Relaxed point defects in As2LiCu5S8 (Pm)

Each is one defect in a periodic cell, named by the atoms that it adds and removes. Nearby atoms may have rearranged, and its site needn't be the most stable one. Unless it was free, the lattice is the bulk crystal's, which may come from another functional.

Cu in place of one As atom (As7Cu21Li4S32, charge -3, atomic moments summing to 0.9 μB), loosely relaxed in r2SCAN:
64
Lattice="6.4032 -7.4835 6.1492 6.4032 7.4835 6.1492 -6.4173 -7.4835 6.1415" pbc="T T T"
S 2.204 -1.993 2.296
S 2.198 1.999 2.302
Li 1.024 0.001 3.02
As 1.098 -3.738 3.075
S 1.037 -3.762 5.328
S -2.138 -5.661 5.382
S 4.286 -5.378 5.364
S 4.244 -2.06 5.415
S 4.268 2.046 5.429
S 1.036 0.005 5.479
Cu -4.241 -5.608 6.135
Cu 2.15 -5.626 6.087
Cu -1.123 -3.773 6.052
Cu 2.087 -1.912 6.131
As 5.181 -0.005 6.098
Cu 2.1 1.915 6.131
Cu -1.043 -7.49 6.233
Cu 5.524 -3.72 6.227
Cu 5.532 3.722 6.232
S 2.165 -9.45 8.391
S 5.19 -7.476 8.376
S 2.158 -5.512 8.4
S -0.977 -3.775 8.365
S 2.136 -1.97 8.416
S 5.114 0.013 8.355
S 2.137 1.971 8.418
S -1.325 -7.485 8.478
S 5.4 -3.74 8.475
S 8.551 -1.963 8.454
S 8.55 1.956 8.455
S 5.411 3.745 8.478
Li 0.881 -7.49 9.178
As 1.086 -3.749 9.2
As 7.492 -3.743 9.221
Cu -2.096 -9.399 9.304
Cu 4.269 -9.349 9.273
Cu -2.106 -5.588 9.31
Cu 4.264 -5.61 9.279
Cu 4.276 -1.887 9.294
Li 0.992 0.001 9.29
Li 7.339 -0.006 9.292
Cu 4.271 1.908 9.306
S 1.155 -11.236 11.512
S 4.22 -9.343 11.54
S 4.239 -5.624 11.547
S 1.172 -3.739 11.524
S 7.458 -3.722 11.477
S 10.7 -2.125 11.499
S 4.267 -1.825 11.523
S 0.957 -7.478 11.634
S 7.475 -0.005 11.619
S 1 0.009 11.698
Cu 5.292 -3.705 12.184
Cu 8.568 -1.853 12.217
As 11.586 -0.002 12.225
Cu 2.057 -9.348 12.312
As 5.3 -7.489 12.322
Cu 2.074 -5.625 12.316
Cu 2.157 -1.868 12.275
S 5.434 -3.716 14.502
S 5.126 -7.475 14.566
As 7.494 -3.726 15.342
Cu 4.32 -9.443 15.385
Cu 4.307 -5.507 15.394

As in place of one S atom (As9Cu20Li4S31, charge -1), loosely relaxed in r2SCAN:
64
Lattice="6.4032 -7.4835 6.1492 6.4032 7.4835 6.1492 -6.4173 -7.4835 6.1415" pbc="T T T"
S 2.153 1.97 2.241
S 2.184 -1.953 2.301
As 1.106 -3.722 3.069
Li 1.008 0.015 3.097
S 1.14 -3.726 5.317
As 4.156 1.985 5.325
S -2.134 -5.658 5.37
S 4.251 -5.616 5.39
S 4.277 -1.875 5.407
S 0.967 0.034 5.522
Cu -4.297 -5.624 6.111
Cu -0.993 -3.757 6.119
As 5.242 0.065 6.14
As 5.283 -7.469 6.163
Cu 2.104 -5.59 6.18
Cu 5.4 -3.731 6.167
Cu 2.113 -1.856 6.161
Cu 2.008 1.911 6.202
Cu 5.438 3.767 6.162
S 2.143 -9.44 8.436
S -1.266 -7.461 8.378
S 5.162 -7.498 8.382
S 2.155 -5.521 8.448
S 5.418 -3.764 8.443
S -0.982 -3.711 8.39
S 2.166 -1.972 8.438
S 5.178 -0.04 8.381
S 2.171 1.989 8.447
S 8.578 1.99 8.441
S 5.437 3.72 8.429
S 8.585 -1.99 8.451
As 1.088 -11.22 9.219
Cu 4.29 -9.415 9.237
Cu -2.113 -5.561 9.157
As 7.501 -3.754 9.209
As 1.085 -3.737 9.206
Li 0.975 0.007 9.175
Li 7.402 -0.003 9.183
Cu -2.098 -9.365 9.28
Li 0.961 -7.477 9.266
Cu 4.292 -5.602 9.274
Cu 4.294 -1.927 9.25
Cu 4.316 1.863 9.255
S 1.094 -11.243 11.463
S 4.231 -9.405 11.499
S 4.232 -5.659 11.534
S 1.13 -3.738 11.454
S 7.474 -3.707 11.464
S 4.249 -1.877 11.512
S 10.684 -1.851 11.55
S 0.963 -0.014 11.609
S 7.398 0.008 11.61
S 0.973 -7.532 11.674
Cu 2.114 -9.409 12.321
As 5.255 -7.527 12.302
Cu 2.074 -5.615 12.308
Cu 5.36 -3.781 12.314
Cu 2.112 -1.881 12.318
Cu 8.524 -1.881 12.302
As 5.301 -0.035 12.305
S 5.127 -7.48 14.524
S 5.408 -3.734 14.587
Cu 4.296 -9.379 15.432
Cu 4.284 -5.574 15.421

As in place of one Cu atom (As9Cu19Li4S32, charge +2), relaxed in r2SCAN:
64
Lattice="6.4032 -7.4835 6.1492 6.4032 7.4835 6.1492 -6.4173 -7.4835 6.1415" pbc="T T T"
S 2.164 -1.974 2.318
S 2.175 1.965 2.287
Li 0.966 0.015 3.048
S -2.227 -5.947 5.305
S 4.236 -5.611 5.401
S 4.232 -1.871 5.4
S 4.271 1.855 5.356
S 1.089 -3.74 5.454
S 0.981 0.03 5.487
As -1.182 -3.741 6.025
Cu 5.43 -3.738 6.133
Cu 5.383 3.742 6.12
As 5.273 -7.471 6.156
Cu -4.315 -5.591 6.173
Cu 2.066 -5.628 6.227
Cu 2.067 -1.851 6.234
As 5.271 -0.01 6.157
Cu 2.135 1.896 6.154
S 2.163 -9.45 8.425
S -1.262 -7.522 8.385
S 5.134 -7.467 8.356
S -0.981 -3.745 8.402
S 5.457 -3.74 8.42
S 8.583 -1.968 8.438
S 5.135 -0.01 8.358
S 2.161 1.969 8.423
S 5.378 3.743 8.435
S 2.195 -5.529 8.486
S 2.196 -1.947 8.491
S 8.567 1.97 8.466
As 7.47 3.741 9.15
Cu 4.291 -9.388 9.221
Li 0.976 -7.507 9.228
Cu -2.11 -5.597 9.233
As 1.205 -3.738 9.247
As 7.525 -3.74 9.211
Li 0.974 0.03 9.231
Li 7.372 -0.02 9.2
Cu 4.286 1.911 9.225
Cu -2.119 -9.407 9.29
Cu 4.339 -5.557 9.275
Cu 4.343 -1.921 9.275
S 4.171 -9.013 11.447
S 1.147 -11.223 11.456
S 4.255 -5.502 11.54
S 1.122 -3.742 11.481
S 7.558 -3.741 11.455
S 4.255 -1.978 11.538
S 10.678 -1.856 11.499
S 0.955 -7.485 11.644
S 0.959 0.004 11.646
S 7.388 -0.031 11.64
Cu 2.088 -9.37 12.323
As 5.306 -7.296 12.333
Cu 2.089 -5.61 12.334
Cu 5.464 -3.741 12.325
Cu 2.086 -1.876 12.332
Cu 8.546 -1.897 12.304
As 5.309 -0.186 12.337
S 5.141 -7.443 14.531
S 5.437 -3.742 14.603
Cu 4.303 -9.369 15.375
Cu 4.283 -5.557 15.44
As 7.518 -3.739 15.353

One interstitial Li atom (As20Cu50Li11S80, charge +1), relaxed in r2SCAN:
161
Lattice="0 14.967 0 6.4243 7.4835 -12.2868 -12.8135 7.4835 -6.153" pbc="T T T"
S -7.4 18.704 -16.159
S -7.391 26.189 -16.156
S -4.21 12.993 -16.147
S -4.213 16.937 -16.148
S -4.212 20.479 -16.148
S -4.21 24.423 -16.149
Li -5.41 14.96 -15.409
As -5.299 18.709 -15.411
Li -5.411 22.458 -15.412
As -5.295 26.192 -15.396
Cu -2.08 13.068 -15.316
Cu -2.089 16.882 -15.316
Cu -2.084 20.53 -15.318
Cu -2.085 24.346 -15.315
S 1.216 18.709 -13.161
S 4.263 9.347 -13.052
S -5.295 11.227 -13.147
S 1.125 11.226 -13.143
S -8.563 13.103 -13.058
S -2.14 13.108 -13.055
S 4.263 13.104 -13.054
S -8.561 16.834 -13.059
S 4.282 16.824 -13.052
S -5.287 18.71 -13.138
S -8.561 20.585 -13.061
S 4.283 20.594 -13.053
S -8.563 24.315 -13.057
S -2.142 24.307 -13.053
S -5.436 14.891 -12.986
S -2.152 16.848 -13.042
S -2.153 20.57 -13.044
S -5.437 22.528 -12.99
S 1.006 14.963 -12.941
S 1.006 22.45 -12.942
Cu -4.377 16.747 -12.361
Cu -4.375 20.673 -12.364
Cu 2.118 9.376 -12.275
Cu -7.418 11.226 -12.294
Cu -0.999 11.224 -12.292
Cu 5.405 11.226 -12.294
Cu -4.273 13.045 -12.264
Cu 2.122 13.071 -12.27
As -7.543 14.963 -12.286
As -1.102 14.96 -12.267
As 5.31 14.962 -12.284
Cu 2.138 16.83 -12.272
Cu -7.418 18.71 -12.286
Cu -0.861 18.71 -12.343
Cu 5.417 18.709 -12.289
Cu 2.142 20.584 -12.268
As -7.542 22.456 -12.287
As -1.101 22.457 -12.267
As 5.31 22.457 -12.284
Cu -4.278 24.371 -12.267
Li -3.133 18.714 -11.332
S 5.163 7.488 -10.07
S -7.652 14.966 -10.07
S -1.253 14.966 -10.056
S 5.162 14.96 -10.07
S -7.651 22.449 -10.071
S -1.252 22.449 -10.056
S -4.217 9.458 -9.997
S 2.187 9.453 -10
S -7.405 11.223 -10.01
S -0.992 11.222 -10.01
S -10.632 12.999 -9.997
S -4.216 12.991 -9.997
S 2.187 12.995 -9.997
S -10.643 16.934 -10.008
S 2.204 16.932 -9.998
S -4.241 16.956 -10.029
S -7.448 18.706 -10.006
S -0.95 18.706 -10.017
S -10.644 20.483 -10.007
S -4.241 20.463 -10.028
S 2.206 20.486 -9.997
S -10.631 24.418 -9.998
Li 1 7.487 -9.223
Cu -8.503 9.386 -9.172
Cu -2.09 9.392 -9.164
Cu 4.312 9.388 -9.168
As -5.309 11.225 -9.247
As 1.104 11.224 -9.246
Cu -8.499 13.062 -9.173
Cu -2.085 13.055 -9.166
Cu 4.318 13.057 -9.171
Li -5.411 14.944 -9.233
Li 0.999 14.965 -9.223
Cu -8.524 16.855 -9.166
Cu -2.093 16.875 -9.169
Cu 4.331 16.866 -9.168
As -5.377 18.71 -9.21
As 1.158 18.71 -9.229
Cu -2.088 20.538 -9.172
Cu 4.337 20.548 -9.168
Cu -8.521 20.56 -9.168
Li -5.412 22.475 -9.231
S -11.701 11.226 -7.005
S -5.287 11.227 -7
S 1.121 11.226 -6.998
S -11.696 18.71 -7.005
S -5.304 18.711 -6.971
S 1.13 18.71 -6.985
S -2.155 5.617 -6.911
S -8.56 9.347 -6.91
S -2.149 9.348 -6.906
S -8.558 13.103 -6.912
S -2.148 13.104 -6.907
S -8.565 16.824 -6.904
S -2.155 16.837 -6.908
S -8.563 20.592 -6.906
S -5.41 7.481 -6.809
S 0.998 7.48 -6.804
S -11.815 14.963 -6.807
S -5.41 14.97 -6.81
S 0.998 14.969 -6.804
S -11.814 22.451 -6.807
Cu -7.415 11.225 -6.153
Cu -4.3 5.596 -6.12
Cu 2.108 5.596 -6.114
As -7.523 7.487 -6.14
As -1.114 7.484 -6.143
Cu -10.708 9.373 -6.141
Cu -4.299 9.37 -6.141
Cu 2.103 9.372 -6.131
Cu -1.003 11.226 -6.145
Cu -10.702 13.074 -6.138
Cu -4.295 13.081 -6.138
Cu 2.107 13.077 -6.128
As -7.523 14.964 -6.14
As -1.114 14.969 -6.143
Cu -10.715 16.856 -6.137
Cu -4.304 16.854 -6.123
Cu 2.104 16.853 -6.117
Cu -7.432 18.708 -6.132
Cu -1.004 18.71 -6.15
Cu -10.708 20.559 -6.133
S -0.997 3.739 -3.865
S -4.23 5.514 -3.85
S -7.661 7.489 -3.923
S -1.257 7.477 -3.931
S -4.221 9.451 -3.865
S -7.402 11.221 -3.868
S -1.002 11.222 -3.861
S -4.22 13 -3.864
S -7.661 14.958 -3.922
S -1.257 14.972 -3.93
S -4.229 16.936 -3.852
S -7.415 18.706 -3.853
As -5.313 3.742 -3.104
As 1.1 3.742 -3.1
Li -5.418 7.488 -3.084
Li 0.983 7.483 -3.079
As -5.295 11.226 -3.125
As 1.094 11.225 -3.1
Li -5.417 14.964 -3.085
Li 0.983 14.97 -3.078
Cu -2.096 5.573 -3.029
Cu -2.094 9.382 -3.029
Cu -2.089 13.066 -3.03
Cu -2.101 16.875 -3.027

One Li vacancy (As20Cu50Li9S80, charge -1), relaxed in r2SCAN:
159
Lattice="0 14.967 0 6.4243 7.4835 -12.2868 -12.8135 7.4835 -6.153" pbc="T T T"
S -7.487 14.968 -16.182
S -4.281 13.064 -16.101
S -4.281 16.871 -16.1
S -7.382 18.699 -16.14
S -4.22 20.48 -16.14
S -4.22 24.423 -16.141
S -7.382 26.199 -16.141
As -5.275 18.671 -15.397
Li -5.403 22.452 -15.372
As -5.274 26.232 -15.398
Cu -2.144 13.064 -15.328
Cu -2.147 16.872 -15.326
Cu -2.087 20.544 -15.318
Cu -2.091 24.358 -15.317
S -5.274 11.233 -13.144
S 1.125 11.224 -13.125
S -8.541 13.123 -13.063
S -2.158 13.113 -13.055
S -5.431 14.968 -13.052
S -8.541 16.813 -13.061
S -2.158 16.822 -13.053
S -5.275 18.705 -13.143
S 1.125 18.714 -13.126
S -8.547 20.59 -13.055
S -2.142 20.591 -13.055
S -8.547 24.314 -13.054
S -2.142 24.31 -13.054
S 4.279 9.338 -13.041
S 4.274 13.104 -13.045
S 4.273 16.831 -13.044
S 4.28 20.598 -13.044
S 1.007 14.967 -12.943
S 1.013 22.45 -12.943
S -5.404 22.45 -12.943
Cu 2.13 9.373 -12.268
Cu -7.403 11.237 -12.302
Cu -1.008 11.234 -12.29
Cu 5.414 11.22 -12.269
Cu -4.322 13.125 -12.293
Cu 2.126 13.074 -12.266
As -7.467 14.968 -12.287
As -1.113 14.967 -12.284
As 5.307 14.968 -12.27
Cu -4.323 16.813 -12.294
Cu 2.122 16.86 -12.268
Cu -7.404 18.7 -12.301
Cu -1.007 18.701 -12.29
Cu 5.414 18.715 -12.27
Cu -4.287 20.555 -12.278
Cu 2.135 20.562 -12.266
As -7.516 22.452 -12.276
As -1.101 22.451 -12.278
Cu -4.291 24.346 -12.281
As 5.316 22.452 -12.214
S -7.648 14.968 -10.059
S -1.241 14.967 -10.061
S 5.164 14.968 -10.052
S -7.656 22.451 -10.056
S -1.238 22.451 -10.057
S 2.214 9.447 -9.995
S -4.223 9.458 -10.003
S -7.398 11.22 -10.014
S -0.982 11.222 -10.005
S -10.63 12.993 -10
S -4.225 12.995 -10.017
S 2.195 12.989 -9.991
S -10.63 16.942 -10.001
S -4.225 16.94 -10.016
S 2.194 16.946 -9.993
S -7.398 18.711 -10.014
S -0.983 18.708 -10.005
S -10.634 20.476 -10.001
S -4.223 20.477 -10.002
S 2.215 20.487 -9.994
S -10.633 24.426 -10.002
Li 1.012 7.484 -9.225
Cu 4.344 9.327 -9.18
Cu -8.507 9.389 -9.162
Cu -2.095 9.389 -9.17
As -5.304 11.23 -9.242
As 1.119 11.213 -9.234
Cu -8.497 13.062 -9.177
Cu -2.096 13.061 -9.177
Cu 4.33 13.056 -9.164
Li -5.407 14.968 -9.234
Li 1.005 14.968 -9.228
Cu -8.501 16.873 -9.175
Cu -2.1 16.873 -9.176
Cu 4.325 16.878 -9.162
As -5.304 18.706 -9.241
As 1.119 18.722 -9.235
Cu -8.504 20.546 -9.163
Cu -2.091 20.545 -9.171
Cu 4.348 20.607 -9.181
Li -5.41 22.452 -9.227
S -11.694 11.218 -6.975
S -5.295 11.228 -6.986
S 1.125 11.222 -6.982
S -11.693 18.721 -6.975
S -5.295 18.711 -6.985
S 1.125 18.716 -6.982
S -2.15 5.624 -6.908
S -8.576 9.339 -6.899
S -2.151 9.344 -6.906
S -8.558 13.108 -6.914
S -2.149 13.107 -6.913
S -8.559 16.828 -6.912
S -2.15 16.83 -6.912
S -8.576 20.597 -6.9
S -5.417 7.483 -6.801
S 1.004 7.484 -6.795
S -11.819 14.967 -6.808
S -5.407 14.967 -6.805
S 1.003 14.967 -6.799
S -11.837 22.451 -6.825
Cu -4.295 5.593 -6.125
Cu 2.132 5.598 -6.121
As -7.532 7.485 -6.124
As -1.109 7.485 -6.13
Cu -10.723 9.366 -6.079
Cu -4.3 9.375 -6.128
Cu 2.128 9.371 -6.124
Cu -7.424 11.22 -6.142
Cu -1.003 11.226 -6.142
Cu -10.702 13.074 -6.126
Cu -4.292 13.075 -6.125
Cu 2.121 13.075 -6.122
As -7.522 14.968 -6.135
As -1.113 14.969 -6.132
Cu -10.706 16.861 -6.128
Cu -4.296 16.86 -6.127
Cu 2.118 16.861 -6.125
Cu -7.424 18.716 -6.142
Cu -1.003 18.71 -6.141
Cu -10.72 20.572 -6.08
S -0.993 3.738 -3.857
S -4.231 5.512 -3.851
S -7.668 7.485 -3.912
S -1.251 7.484 -3.911
S -4.231 9.457 -3.852
S -7.42 11.21 -3.857
S -0.993 11.226 -3.857
S -4.228 12.991 -3.851
S -7.657 14.968 -3.917
S -1.256 14.968 -3.915
S -4.229 16.944 -3.852
S -7.42 18.722 -3.856
As -5.32 3.745 -3.09
As 1.101 3.743 -3.074
Li -5.424 7.485 -3.082
Li 0.997 7.485 -3.08
As -5.32 11.225 -3.091
As 1.101 11.226 -3.075
Li -5.413 14.968 -3.082
Li 0.989 14.969 -3.082
Cu -2.098 5.577 -3.021
Cu -2.102 9.391 -3.02
Cu -2.096 13.064 -3.017
Cu -2.101 16.871 -3.016
